Relaxed structures: Pmc21 AlInN2(100) [wurtzite (11-20)] on P-4m2 InGaAs2(112) [zincblende (110)]

3 cells of AlInN2(100) on 2 of InGaAs2(112), with [010] along [1-10]; the film is strained by +3.3% and +1.3% in the plane and −1.2% along its normal. The learned potential PET-MAD placed the film on the substrate, for up to three pairs of terminations. DFT then relaxed up to 6 Å on each side of the interface, with the rest of the substrate held and the rest of the film rigid, and the same atoms of each slab alone.

The interface (36 Al, 44 As, 22 Ga, 58 In and 72 N atoms), relaxed in r2SCAN+rVV10:
232
Lattice="5.8388 0 0 0 16.6428 0 0 0 56" pbc="T T F"
As 4.31 1.678 7.554
As 4.31 9.999 7.554
As 4.081 6.077 7.715
As 4.081 14.399 7.715
In 5.426 3.92 8.294
In 5.426 12.241 8.294
Ga 5.42 8.002 8.359
Ga 5.42 16.324 8.359
In 2.943 1.801 9.829
In 2.943 10.122 9.829
Ga 2.927 5.968 9.905
As 1.466 7.96 9.895
Ga 2.927 14.289 9.905
As 1.466 16.282 9.895
As 1.476 3.971 10.064
As 1.476 12.292 10.064
As 4.37 5.916 11.946
As 4.37 14.237 11.946
As 4.333 1.921 12.088
Ga 5.822 3.903 12.059
In 5.821 8.094 12.065
As 4.333 10.242 12.088
Ga 5.822 12.225 12.059
In 5.821 16.416 12.065
As 1.46 3.852 14.035
As 1.46 12.174 14.035
Ga 2.919 1.857 14.119
In 2.919 6.018 14.119
Ga 2.919 10.178 14.119
In 2.919 14.339 14.119
As 1.46 8.183 14.203
As 1.46 16.505 14.203
As 4.379 1.804 16.115
As 4.379 10.125 16.115
In 0 3.969 16.199
Ga 0 8.13 16.199
In 0 12.291 16.199
Ga 0 16.451 16.199
As 4.379 6.135 16.283
As 4.379 14.456 16.283
As 1.46 8.077 18.195
As 1.46 16.398 18.195
In 2.919 1.921 18.279
Ga 2.919 6.082 18.279
In 2.919 10.242 18.279
Ga 2.919 14.403 18.279
As 1.46 4.086 18.363
As 1.46 12.408 18.363
As 4.379 6.028 20.275
As 4.379 14.35 20.275
As 4.379 2.038 20.443
Ga 0 4.033 20.359
In 0 8.194 20.359
As 4.379 10.359 20.443
Ga 0 12.354 20.359
In 0 16.515 20.359
Ga 2.919 1.985 22.439
As 1.46 3.98 22.355
In 2.919 6.145 22.439
Ga 2.919 10.306 22.439
As 1.46 12.301 22.355
In 2.919 14.467 22.439
As 1.46 8.311 22.523
As 1.46 16.632 22.523
As 4.413 10.205 24.332
Ga -0.001 0.002 24.529
As 4.376 1.974 24.509
Ga 5.811 8.177 24.504
In 5.812 12.383 24.463
As 4.447 14.605 24.504
In 0.107 4.08 24.638
As 4.362 6.181 24.706
Ga 2.83 14.521 26.31
In 2.826 10.284 26.35
As 1.386 8.149 26.512
As 1.497 16.567 26.535
As 1.439 12.501 26.551
In 3.103 1.997 26.82
Ga 2.9 6.256 26.765
As 1.536 4.162 26.939
As 4.166 14.328 28.289
As 4.394 10.355 28.369
Ga 5.677 12.432 28.5
In 0.247 15.892 28.736
In 0.475 8.748 28.943
As 4.723 1.835 29.084
Ga 0.158 4.201 29.062
As 4.124 6.081 29.068
In 1.281 6.717 30.54
N 3.52 1.868 30.645
In 3.239 4.078 30.567
N 3.512 7.13 30.642
In 3.391 9.511 30.597
In 1.2 12.086 30.587
In 1.466 1.157 30.722
N 1.133 4.469 30.706
In 3.219 14.715 30.663
N 1.244 15.675 30.676
N 1.302 9.863 30.752
N 3.109 12.695 31.099
N 0.234 1.951 32.248
Al 0.29 14.948 32.236
N 4.428 15.83 32.151
Al 4.373 1.081 32.265
Al 0.296 3.874 32.309
N 4.432 4.69 32.257
Al 4.37 6.61 32.305
N 0.222 7.432 32.292
Al 0.378 9.359 32.315
N 4.521 10.216 32.278
N 0.098 13.059 32.27
Al 4.27 12.155 32.368
In 1.321 12.194 33.828
In 1.339 1.036 33.916
N 3.456 1.618 33.866
In 3.339 3.831 33.896
N 1.233 4.389 33.894
In 1.349 6.614 33.901
N 3.452 7.151 33.893
In 3.356 9.386 33.885
N 1.258 9.944 33.916
In 3.369 14.897 33.857
N 1.232 15.495 33.863
N 3.417 12.711 34.01
Al 4.343 1.039 35.516
N 0.205 1.916 35.515
Al 0.365 3.84 35.516
N 4.484 4.664 35.517
Al 4.343 6.587 35.516
N 0.205 7.464 35.515
Al 0.365 9.387 35.516
N 4.484 10.212 35.517
Al 4.343 12.134 35.516
N 0.205 13.011 35.515
Al 0.365 14.935 35.516
N 4.484 15.759 35.517
In 1.34 1.07 37.138
N 3.454 1.59 37.139
In 3.368 3.81 37.14
N 1.261 4.397 37.139
In 1.34 6.617 37.138
N 3.454 7.137 37.139
In 3.368 9.358 37.14
N 1.261 9.945 37.139
In 1.34 12.165 37.138
N 3.454 12.685 37.139
In 3.368 14.906 37.14
N 1.261 15.492 37.139
Al 4.343 1.039 38.763
N 0.205 1.916 38.762
Al 0.365 3.84 38.763
N 4.484 4.664 38.764
Al 4.343 6.587 38.763
N 0.205 7.464 38.762
Al 0.365 9.387 38.763
N 4.484 10.212 38.764
Al 4.343 12.134 38.763
N 0.205 13.011 38.762
Al 0.365 14.935 38.763
N 4.484 15.759 38.764
In 1.34 1.07 40.386
N 3.454 1.59 40.386
In 3.368 3.81 40.387
N 1.261 4.397 40.386
In 1.34 6.617 40.386
N 3.454 7.137 40.386
In 3.368 9.358 40.387
N 1.261 9.945 40.386
In 1.34 12.165 40.386
N 3.454 12.685 40.386
In 3.368 14.906 40.387
N 1.261 15.492 40.386
Al 4.343 1.039 42.01
N 0.205 1.916 42.009
Al 0.365 3.84 42.01
N 4.484 4.664 42.011
Al 4.343 6.587 42.01
N 0.205 7.464 42.009
Al 0.365 9.387 42.01
N 4.484 10.212 42.011
Al 4.343 12.134 42.01
N 0.205 13.011 42.009
Al 0.365 14.935 42.01
N 4.484 15.759 42.011
In 1.34 1.07 43.633
N 3.454 1.59 43.633
In 3.368 3.81 43.634
N 1.261 4.397 43.634
In 1.34 6.617 43.633
N 3.454 7.137 43.633
In 3.368 9.358 43.634
N 1.261 9.945 43.634
In 1.34 12.165 43.633
N 3.454 12.685 43.633
In 3.368 14.906 43.634
N 1.261 15.492 43.634
Al 4.357 1.048 45.222
Al 0.358 3.833 45.219
Al 4.357 6.596 45.222
Al 0.358 9.38 45.219
Al 4.357 12.143 45.222
Al 0.358 14.928 45.219
N 0.231 1.902 45.269
N 4.479 4.669 45.265
N 0.231 7.449 45.269
N 4.479 10.216 45.265
N 0.231 12.997 45.269
N 4.479 15.764 45.265
N 3.442 1.644 46.841
N 1.27 4.419 46.843
N 3.442 7.191 46.841
N 1.27 9.967 46.843
N 3.442 12.739 46.841
N 1.27 15.514 46.843
In 1.372 1.089 46.966
In 3.341 3.861 46.966
In 1.372 6.637 46.966
In 3.341 9.409 46.966
In 1.372 12.184 46.966
In 3.341 14.957 46.966
Al 4.567 0.996 48.192
Al 0.145 3.769 48.191
Al 4.567 6.543 48.192
Al 0.145 9.317 48.191
Al 4.567 12.091 48.192
Al 0.145 14.864 48.191
N 0.187 2.004 48.48
N 4.524 4.778 48.482
N 0.187 7.552 48.48
N 4.524 10.325 48.482
N 0.187 13.1 48.48
N 4.524 15.873 48.482

The strained slab of Pmc21 AlInN2(100) [wurtzite (11-20)] alone (36 Al, 36 In and 72 N atoms), relaxed in r2SCAN+rVV10:
144
Lattice="5.8388 0 0 0 16.6428 0 0 0 32" pbc="T T F"
N 3.413 1.664 7.135
N 1.318 4.437 7.133
N 3.412 7.211 7.135
N 1.317 9.985 7.133
N 3.412 12.759 7.135
N 1.318 15.532 7.133
In 1.456 0.952 7.157
In 3.275 3.727 7.154
In 1.456 6.5 7.157
In 3.275 9.274 7.154
In 1.455 12.047 7.157
In 3.275 14.822 7.154
Al 4.348 1.062 8.638
N 0.213 1.916 8.615
Al 0.383 3.837 8.637
N 4.518 4.689 8.614
Al 4.348 6.609 8.638
N 0.213 7.464 8.615
Al 0.383 9.385 8.637
N 4.517 10.236 8.614
Al 4.348 12.157 8.638
N 0.213 13.012 8.615
Al 0.383 14.932 8.637
N 4.518 15.784 8.614
In 1.349 1.048 10.28
N 3.469 1.589 10.303
In 3.382 3.812 10.276
N 1.264 4.372 10.299
In 1.349 6.595 10.28
N 3.469 7.137 10.303
In 3.382 9.359 10.276
N 1.264 9.919 10.299
In 1.349 12.143 10.281
N 3.469 12.684 10.303
In 3.382 14.907 10.276
N 1.264 15.467 10.299
Al 4.359 1.024 11.904
N 0.221 1.901 11.903
Al 0.381 3.824 11.904
N 4.5 4.649 11.905
Al 4.359 6.571 11.904
N 0.221 7.448 11.903
Al 0.381 9.372 11.904
N 4.5 10.196 11.905
Al 4.359 12.119 11.904
N 0.221 12.996 11.903
Al 0.381 14.92 11.904
N 4.5 15.744 11.905
In 1.357 1.054 13.527
N 3.47 1.574 13.527
In 3.384 3.795 13.528
N 1.277 4.382 13.527
In 1.357 6.602 13.527
N 3.47 7.122 13.527
In 3.384 9.343 13.528
N 1.277 9.929 13.527
In 1.357 12.15 13.527
N 3.47 12.67 13.527
In 3.384 14.89 13.528
N 1.277 15.477 13.527
Al 4.359 1.024 15.151
N 0.221 1.901 15.15
Al 0.381 3.824 15.151
N 4.5 4.649 15.152
Al 4.359 6.571 15.151
N 0.221 7.448 15.15
Al 0.381 9.372 15.151
N 4.5 10.196 15.152
Al 4.359 12.119 15.151
N 0.221 12.996 15.15
Al 0.381 14.92 15.151
N 4.5 15.744 15.152
In 1.357 1.054 16.774
N 3.47 1.574 16.774
In 3.384 3.795 16.775
N 1.277 4.382 16.775
In 1.357 6.602 16.774
N 3.47 7.122 16.774
In 3.384 9.343 16.775
N 1.277 9.929 16.775
In 1.357 12.15 16.774
N 3.47 12.67 16.774
In 3.384 14.89 16.775
N 1.277 15.477 16.775
Al 4.359 1.024 18.398
N 0.221 1.901 18.397
Al 0.381 3.824 18.398
N 4.5 4.649 18.399
Al 4.359 6.571 18.398
N 0.221 7.448 18.397
Al 0.381 9.372 18.398
N 4.5 10.196 18.399
Al 4.359 12.119 18.398
N 0.221 12.996 18.397
Al 0.381 14.92 18.398
N 4.5 15.744 18.399
In 1.357 1.054 20.021
N 3.47 1.574 20.021
In 3.384 3.795 20.022
N 1.277 4.382 20.022
In 1.357 6.602 20.021
N 3.47 7.122 20.021
In 3.384 9.343 20.022
N 1.277 9.929 20.022
In 1.357 12.15 20.021
N 3.47 12.67 20.021
In 3.384 14.89 20.022
N 1.277 15.477 20.022
Al 4.373 1.033 21.61
Al 0.374 3.817 21.608
Al 4.373 6.58 21.61
Al 0.374 9.365 21.608
Al 4.373 12.128 21.61
Al 0.374 14.912 21.608
N 0.247 1.887 21.657
N 4.495 4.653 21.653
N 0.247 7.434 21.657
N 4.495 10.201 21.653
N 0.247 12.982 21.657
N 4.495 15.748 21.653
N 3.458 1.628 23.23
N 1.286 4.404 23.231
N 3.458 7.176 23.23
N 1.286 9.951 23.231
N 3.458 12.723 23.23
N 1.286 15.499 23.231
In 1.388 1.074 23.354
In 3.357 3.846 23.354
In 1.388 6.621 23.354
In 3.357 9.393 23.354
In 1.388 12.169 23.354
In 3.357 14.941 23.354
Al 4.583 0.981 24.58
Al 0.161 3.754 24.579
Al 4.583 6.528 24.58
Al 0.161 9.302 24.579
Al 4.583 12.076 24.58
Al 0.161 14.849 24.579
N 0.203 1.989 24.868
N 4.54 4.762 24.87
N 0.203 7.536 24.868
N 4.54 10.31 24.87
N 0.203 13.084 24.868
N 4.54 15.857 24.87

The interface (36 Al, 44 As, 22 Ga, 58 In and 72 N atoms), relaxed in r2SCAN+rVV10:
232
Lattice="5.8388 0 0 0 16.6428 0 0 0 53.76" pbc="T T F"
As 4.31 1.678 6.549
As 4.31 9.999 6.549
As 4.081 6.077 6.71
As 4.081 14.399 6.71
In 5.426 3.92 7.288
In 5.426 12.241 7.288
Ga 5.42 8.002 7.354
Ga 5.42 16.324 7.354
In 2.943 1.801 8.823
In 2.943 10.122 8.823
Ga 2.927 5.968 8.9
As 1.466 7.96 8.89
Ga 2.927 14.289 8.9
As 1.466 16.282 8.89
As 1.476 3.971 9.059
As 1.476 12.292 9.059
As 4.37 5.916 10.941
As 4.37 14.237 10.941
As 4.333 1.921 11.083
Ga 5.822 3.903 11.054
In 5.821 8.094 11.059
As 4.333 10.242 11.083
Ga 5.822 12.225 11.054
In 5.821 16.416 11.059
As 1.46 3.852 13.03
As 1.46 12.174 13.03
Ga 2.919 1.857 13.113
In 2.919 6.018 13.113
Ga 2.919 10.178 13.113
In 2.919 14.339 13.113
As 1.46 8.183 13.197
As 1.46 16.505 13.197
As 4.379 1.804 15.11
As 4.379 10.125 15.11
In 0 3.969 15.193
Ga 0 8.13 15.193
In 0 12.291 15.193
Ga 0 16.451 15.193
As 4.379 6.135 15.277
As 4.379 14.456 15.277
As 1.46 8.077 17.19
As 1.46 16.398 17.19
In 2.919 1.921 17.274
Ga 2.919 6.082 17.274
In 2.919 10.242 17.274
Ga 2.919 14.403 17.274
As 1.46 4.086 17.357
As 1.46 12.408 17.357
As 4.379 6.028 19.27
As 4.379 14.35 19.27
As 4.379 2.038 19.438
Ga 0 4.033 19.354
In 0 8.194 19.354
As 4.379 10.359 19.438
Ga 0 12.354 19.354
In 0 16.515 19.354
Ga 2.919 1.985 21.434
As 1.46 3.98 21.35
In 2.919 6.145 21.434
Ga 2.919 10.306 21.434
As 1.46 12.301 21.35
In 2.919 14.467 21.434
As 1.46 8.311 21.518
As 1.46 16.632 21.518
As 4.341 1.891 23.416
In 5.801 4.05 23.474
Ga 5.83 8.274 23.505
As 4.388 10.261 23.466
Ga 5.801 16.535 23.48
As 4.391 6.246 23.557
In 0.089 12.382 23.577
As 4.412 14.53 23.626
Ga 2.773 6.098 25.408
In 2.747 2.025 25.48
As 1.523 8.224 25.456
As 1.399 16.436 25.484
As 1.257 4.163 25.682
As 1.734 12.568 25.672
Ga 3.078 14.652 25.703
In 3.166 10.294 25.794
As 3.981 5.989 27.481
In 0.084 7.588 27.491
In 0.047 0.34 27.637
As 3.964 1.994 27.726
Ga 5.467 4.047 27.741
Ga 0.484 12.112 27.66
As 4.756 10.368 27.945
As 4.305 14.64 27.946
N 1.379 12.505 29.331
N 2.907 15.257 29.28
N 1.135 1.234 29.394
N 1.079 6.994 29.418
Al 2.873 0.57 29.511
Al 0.988 3.194 29.606
Al 2.693 5.952 29.592
Al 2.971 11.439 29.606
Al 1.286 14.329 29.639
N 2.51 4.154 29.672
N 2.494 9.72 29.697
Al 1.047 8.757 29.909
In 3.783 3.233 31.03
In 5.811 5.9 30.985
In 0.114 11.521 30.991
In 0.027 0.499 31.067
N 3.756 0.969 31.129
N 3.721 6.544 31.108
In 3.79 8.724 31.061
N 3.851 12.138 31.13
In 3.981 14.323 31.061
N 0.245 14.892 31.084
N 0.033 3.69 31.204
N 5.832 9.351 31.278
Al 2.88 0.417 32.73
N 1.174 1.257 32.717
Al 2.845 5.942 32.727
N 1.127 6.804 32.659
Al 2.89 11.496 32.73
N 1.185 12.371 32.674
Al 1.066 14.289 32.745
N 2.78 15.122 32.673
Al 1.01 3.198 32.76
N 2.71 4.03 32.764
Al 1.004 8.73 32.793
N 2.707 9.588 32.754
In 0.043 0.427 34.346
N 3.768 0.947 34.346
In 3.855 3.168 34.348
N 0.123 3.754 34.347
In 0.043 5.975 34.346
N 3.768 6.495 34.346
In 3.855 8.715 34.348
N 0.123 9.302 34.347
In 0.043 11.522 34.346
N 3.768 12.042 34.346
In 3.855 14.263 34.348
N 0.123 14.849 34.347
Al 2.88 0.396 35.97
N 1.178 1.273 35.97
Al 1.019 3.197 35.971
N 2.738 4.021 35.971
Al 2.88 5.944 35.97
N 1.178 6.821 35.97
Al 1.019 8.745 35.971
N 2.738 9.569 35.971
Al 2.88 11.491 35.97
N 1.178 12.368 35.97
Al 1.019 14.292 35.971
N 2.738 15.116 35.971
In 0.043 0.427 37.593
N 3.768 0.947 37.593
In 3.855 3.168 37.595
N 0.123 3.754 37.594
In 0.043 5.975 37.593
N 3.768 6.495 37.593
In 3.855 8.715 37.595
N 0.123 9.302 37.594
In 0.043 11.522 37.593
N 3.768 12.042 37.593
In 3.855 14.263 37.595
N 0.123 14.849 37.594
Al 2.88 0.396 39.217
N 1.178 1.273 39.217
Al 1.019 3.197 39.218
N 2.738 4.021 39.218
Al 2.88 5.944 39.217
N 1.178 6.821 39.217
Al 1.019 8.745 39.218
N 2.738 9.569 39.218
Al 2.88 11.491 39.217
N 1.178 12.368 39.217
Al 1.019 14.292 39.218
N 2.738 15.116 39.218
In 0.043 0.427 40.84
N 3.768 0.947 40.84
In 3.855 3.168 40.842
N 0.123 3.754 40.841
In 0.043 5.975 40.84
N 3.768 6.495 40.84
In 3.855 8.715 40.842
N 0.123 9.302 40.841
In 0.043 11.522 40.84
N 3.768 12.042 40.84
In 3.855 14.263 40.842
N 0.123 14.849 40.841
Al 2.88 0.396 42.464
N 1.178 1.273 42.464
Al 1.019 3.197 42.465
N 2.738 4.021 42.465
Al 2.88 5.944 42.464
N 1.178 6.821 42.464
Al 1.019 8.745 42.465
N 2.738 9.569 42.465
Al 2.88 11.491 42.464
N 1.178 12.368 42.464
Al 1.019 14.292 42.465
N 2.738 15.116 42.465
In 0.049 0.423 44.073
N 3.769 0.963 44.072
In 3.857 3.186 44.082
N 0.135 3.745 44.077
In 0.049 5.971 44.073
N 3.769 6.51 44.072
In 3.857 8.734 44.082
N 0.135 9.293 44.077
In 0.049 11.518 44.073
N 3.769 12.058 44.072
In 3.857 14.281 44.082
N 0.135 14.84 44.077
Al 2.884 0.434 45.728
N 1.18 1.285 45.749
Al 1.019 3.209 45.731
Al 2.884 5.981 45.728
N 1.18 6.832 45.749
Al 1.019 8.757 45.731
Al 2.884 11.529 45.728
N 1.18 12.38 45.749
Al 1.019 14.304 45.731
N 2.725 4.058 45.752
N 2.725 9.606 45.752
N 2.725 15.154 45.752
In 5.766 0.324 47.191
N 3.815 1.043 47.233
In 3.977 3.098 47.197
N 0.092 3.817 47.24
In 5.766 5.871 47.191
N 3.815 6.591 47.233
In 3.977 8.646 47.197
N 0.092 9.364 47.24
In 5.766 11.419 47.191
N 3.815 12.138 47.233
In 3.977 14.194 47.197
N 0.092 14.912 47.24

The strained slab of Pmc21 AlInN2(100) [wurtzite (11-20)] alone (36 Al, 36 In and 72 N atoms), relaxed in r2SCAN+rVV10:
144
Lattice="5.8388 0 0 0 16.6428 0 0 0 32" pbc="T T F"
N 1.173 1.327 7.118
N 2.68 4.101 7.119
N 1.173 6.875 7.118
N 2.681 9.648 7.119
N 1.173 12.422 7.118
N 2.681 15.196 7.119
Al 2.635 0.321 7.406
Al 1.219 3.094 7.407
Al 2.635 5.868 7.406
Al 1.219 8.642 7.407
Al 2.635 11.416 7.406
Al 1.219 14.19 7.407
In 5.832 0.418 8.644
In 3.861 3.191 8.645
In 5.832 5.966 8.644
In 3.861 8.739 8.645
In 5.832 11.514 8.644
In 3.861 14.287 8.645
N 3.755 0.976 8.763
N 0.098 3.752 8.763
N 3.755 6.523 8.764
N 0.098 9.299 8.764
N 3.755 12.071 8.764
N 0.098 14.847 8.764
N 1.137 1.244 10.34
N 2.721 4.009 10.344
N 1.137 6.791 10.34
N 2.721 9.557 10.344
N 1.136 12.339 10.34
N 2.721 15.105 10.344
Al 2.845 0.387 10.383
Al 1.008 3.171 10.387
Al 2.845 5.935 10.383
Al 1.008 8.719 10.387
Al 2.845 11.482 10.383
Al 1.008 14.266 10.387
In 0.023 0.409 11.977
N 3.748 0.929 11.977
In 3.834 3.15 11.978
N 0.102 3.737 11.978
In 0.023 5.957 11.977
N 3.748 6.477 11.977
In 3.834 8.698 11.978
N 0.102 9.284 11.978
In 0.023 11.505 11.977
N 3.748 12.025 11.977
In 3.834 14.245 11.978
N 0.102 14.832 11.978
Al 2.859 0.379 13.601
N 1.158 1.256 13.601
Al 0.999 3.179 13.601
N 2.717 4.004 13.602
Al 2.859 5.926 13.601
N 1.158 6.803 13.601
Al 0.999 8.727 13.601
N 2.717 9.551 13.602
Al 2.859 11.474 13.601
N 1.158 12.351 13.601
Al 0.999 14.274 13.601
N 2.717 15.099 13.602
In 0.023 0.409 15.224
N 3.748 0.929 15.224
In 3.834 3.15 15.225
N 0.102 3.737 15.225
In 0.023 5.957 15.224
N 3.748 6.477 15.224
In 3.834 8.698 15.225
N 0.102 9.284 15.225
In 0.023 11.505 15.224
N 3.748 12.025 15.224
In 3.834 14.245 15.225
N 0.102 14.832 15.225
Al 2.859 0.379 16.848
N 1.158 1.256 16.848
Al 0.999 3.179 16.848
N 2.717 4.004 16.849
Al 2.859 5.926 16.848
N 1.158 6.803 16.848
Al 0.999 8.727 16.848
N 2.717 9.551 16.849
Al 2.859 11.474 16.848
N 1.158 12.351 16.848
Al 0.999 14.274 16.848
N 2.717 15.099 16.849
In 0.023 0.409 18.471
N 3.748 0.929 18.471
In 3.834 3.15 18.472
N 0.102 3.737 18.472
In 0.023 5.957 18.471
N 3.748 6.477 18.471
In 3.834 8.698 18.472
N 0.102 9.284 18.472
In 0.023 11.505 18.471
N 3.748 12.025 18.471
In 3.834 14.245 18.472
N 0.102 14.832 18.472
Al 2.859 0.379 20.095
N 1.158 1.256 20.095
Al 0.999 3.179 20.095
N 2.717 4.004 20.096
Al 2.859 5.926 20.095
N 1.158 6.803 20.095
Al 0.999 8.727 20.095
N 2.717 9.551 20.096
Al 2.859 11.474 20.095
N 1.158 12.351 20.095
Al 0.999 14.274 20.095
N 2.717 15.099 20.096
In 0.028 0.405 21.703
N 3.748 0.945 21.703
In 3.837 3.169 21.713
N 0.115 3.728 21.707
In 0.028 5.953 21.703
N 3.748 6.493 21.703
In 3.837 8.716 21.713
N 0.115 9.275 21.707
In 0.028 11.501 21.703
N 3.748 12.04 21.703
In 3.837 14.264 21.713
N 0.115 14.823 21.707
Al 2.863 0.416 23.358
N 1.16 1.267 23.38
Al 0.999 3.191 23.362
N 2.705 4.041 23.383
Al 2.863 5.964 23.358
N 1.16 6.815 23.38
Al 0.999 8.739 23.362
N 2.705 9.588 23.383
Al 2.863 11.511 23.358
N 1.16 12.363 23.38
Al 0.999 14.287 23.362
N 2.705 15.136 23.383
In 5.745 0.306 24.821
In 3.957 3.081 24.828
In 5.745 5.854 24.821
In 3.957 8.628 24.828
In 5.745 11.401 24.821
In 3.957 14.176 24.828
N 3.795 1.026 24.863
N 0.071 3.799 24.871
N 3.795 6.573 24.863
N 0.071 9.347 24.871
N 3.795 12.121 24.863
N 0.071 14.894 24.871
